Relaxed crystal structures

Ca2Ni (Pnma), relaxed in r2SCAN:
{"group": "Pnma", "cell": {"a": 5.993, "b": 3.984, "c": 14.589}, "sites": [["Ca", "4c", 0.8705, 0.25, 0.1603], ["Ca", "4c", 0.6378, 0.25, 0.9131], ["Ni", "4c", 0.0942, 0.25, 0.9871]]}

CsCa2 (P63/mmc), relaxed in r2SCAN:
{"group": "P6_3/mmc", "cell": {"a": 8.045, "c": 13.385}, "sites": [["Cs", "4f", "1/3", "2/3", 0.0561], ["Ca", "2a", 0, 0, 0], ["Ca", "6h", 0.8391, 0.6782, 0.25]]}

BaCa2 (P-3m1), relaxed in r2SCAN:
{"group": "P-3m1", "cell": {"a": 6.577, "c": 3.948}, "sites": [["Ba", "1a", 0, 0, 0], ["Ca", "2d", "1/3", "2/3", 0.3504]]}

SrCa2 (Fd-3m), relaxed in r2SCAN:
{"group": "Fd-3m", "origin": 2, "cell": {"a": 10.589}, "sites": [["Ca", "16d", 0.5, 0.5, 0.5], ["Sr", "8a", 0.125, 0.125, 0.125]]}

NaCa2 (P-3m1), relaxed in r2SCAN:
{"group": "P-3m1", "cell": {"a": 3.908, "c": 9.628}, "sites": [["Na", "1a", 0, 0, 0], ["Ca", "2d", "1/3", "2/3", 0.3334]]}

SrCa2 (Immm), relaxed in r2SCAN:
{"group": "Immm", "cell": {"a": 4.076, "b": 12.213, "c": 5.702}, "sites": [["Sr", "2a", 0, 0, 0], ["Ca", "4g", 0, 0.3295, 0]]}

Ca2Y (P-3m1), relaxed in r2SCAN:
{"group": "P-3m1", "cell": {"a": 3.792, "c": 9.475}, "sites": [["Y", "1a", 0, 0, 0], ["Ca", "2d", "1/3", "2/3", 0.3235]]}
